Relaxed surfaces of Hf15N16 (R-3m)

Miller indices refer to the conventional cell with roughly a = 3.2 Å, c = 121.8 Å. A slab's termination, or an adsorbate's site, needn't be the most stable one. Unless it was free, the lattice is the bulk crystal's, which may come from another functional.

A (0001) slab (15 Hf and 16 N atoms), relaxed in r2SCAN+rVV10:
31
Lattice="3.2079 0 0 -1.604 2.7781 0 0 0 53.7518" pbc="T T F"
N 0 0 7.418
Hf 1.604 0.926 8.176
N 0 1.852 9.84
Hf 0 0 11.032
N 1.604 0.926 12.272
Hf 0 1.852 13.666
N 1.604 0.926 15.075
Hf 0 0 16.312
N 0 1.852 17.552
Hf 1.604 0.926 18.951
N 0 1.852 20.351
Hf 0 0 21.594
N 1.604 0.926 22.836
Hf 0 1.852 24.234
N 1.604 0.926 25.633
Hf 0 0 26.876
N 0 1.852 28.119
Hf 1.604 0.926 29.518
N 0 1.852 30.916
Hf 0 0 32.158
N 1.604 0.926 33.401
Hf 0 1.852 34.801
N 1.604 0.926 36.2
Hf 0 0 37.44
N 0 1.852 38.677
Hf 1.604 0.926 40.086
N 0 1.852 41.48
Hf 0 0 42.72
N 1.604 0.926 43.911
Hf 0 1.852 45.576
N 0 0 46.333

A (10-11) slab (60 Hf and 64 N atoms), relaxed in r2SCAN+rVV10:
124
Lattice="3.2079 0 0 -1.604 40.6058 0 0 0 29.7709" pbc="T T F"
N 0 18.687 6.808
Hf 1.604 18.381 7.847
Hf 1.604 7.976 8.957
N 0 16.991 9.261
Hf 0 37.905 9.308
N 0 9.41 9.57
N 1.604 19.517 9.646
N 0 6.585 9.661
Hf 0 27.231 9.669
N 1.604 39.339 9.918
N 1.604 36.512 10.011
Hf 1.604 16.037 10.224
N 1.604 28.658 10.302
N 1.604 25.844 10.359
Hf 1.604 10.604 10.525
Hf 0 18.829 10.62
Hf 1.604 5.455 10.692
Hf 0 40.54 10.873
Hf 0 35.378 11.043
N 0 14.774 11.19
Hf 0 29.856 11.241
N 0 11.941 11.289
Hf 0 24.729 11.377
N 0 4.158 11.534
Hf 0 8.059 11.511
N 0 1.283 11.628
N 1.604 17.306 11.897
N 1.604 34.082 11.886
Hf 1.604 37.988 11.859
N 1.604 31.199 11.985
Hf 1.604 13.407 12.072
N 1.604 23.402 12.181
Hf 1.604 27.275 12.235
N 1.604 9.504 12.328
Hf 1.604 2.747 12.405
N 1.604 6.681 12.422
N 0 19.826 12.497
N 0 39.431 12.675
Hf 0 32.664 12.759
N 0 36.605 12.769
Hf 0 16.128 12.922
Hf 0 21.89 12.957
N 0 28.731 13.038
Hf 0 10.824 13.201
N 0 25.872 13.153
Hf 0 5.417 13.371
Hf 0 0.146 13.546
Hf 1.604 19.131 13.696
Hf 1.604 35.345 13.723
N 1.604 14.945 13.891
Hf 1.604 30.064 13.906
N 1.604 12.131 14.008
N 1.604 21.317 14.042
Hf 1.604 24.615 14.134
Hf 1.604 8.158 14.218
N 1.604 4.195 14.27
N 1.604 1.431 14.357
N 0 17.522 14.648
N 0 34.117 14.618
Hf 0 38.08 14.565
N 0 31.351 14.708
Hf 0 13.566 14.847
Hf 0 27.357 14.924
N 0 9.571 15.062
N 0 23.4 15.123
Hf 0 2.842 15.206
N 0 6.806 15.153
N 1.604 39.492 15.414
N 1.604 36.728 15.501
Hf 1.604 16.308 15.637
Hf 1.604 32.764 15.553
N 1.604 19.606 15.729
N 1.604 28.792 15.763
Hf 1.604 10.859 15.865
N 1.604 25.978 15.88
Hf 1.604 5.578 16.048
Hf 1.604 21.792 16.075
Hf 1.604 0.171 16.224
Hf 0 35.505 16.4
N 0 15.051 16.618
Hf 0 30.098 16.57
N 0 12.192 16.733
Hf 0 19.032 16.814
Hf 0 24.795 16.849
N 0 4.318 17.002
Hf 0 8.258 17.012
N 0 1.492 17.096
N 0 21.096 17.274
N 1.604 34.242 17.349
N 1.604 31.419 17.443
Hf 1.604 38.175 17.366
Hf 1.604 13.648 17.536
N 1.604 17.52 17.59
Hf 1.604 27.516 17.698
N 1.604 9.724 17.786
Hf 1.604 2.934 17.912
N 1.604 6.841 17.885
N 1.604 23.616 17.874
N 0 39.64 18.142
N 0 36.765 18.237
Hf 0 32.863 18.26
Hf 0 16.194 18.394
Hf 0 11.066 18.53
N 0 28.982 18.482
N 0 26.148 18.581
Hf 0 5.544 18.728
Hf 0 0.383 18.898
Hf 1.604 35.468 19.079
Hf 0 22.094 19.151
Hf 1.604 30.319 19.246
N 1.604 15.078 19.412
N 1.604 12.264 19.469
Hf 1.604 24.885 19.547
N 1.604 4.411 19.76
N 1.604 1.583 19.853
Hf 0 13.692 20.102
N 1.604 21.406 20.125
N 0 34.338 20.11
N 0 31.513 20.201
Hf 0 3.018 20.463
N 0 23.931 20.51
Hf 1.604 32.947 20.814
Hf 1.604 22.542 21.924
N 0 22.236 22.963
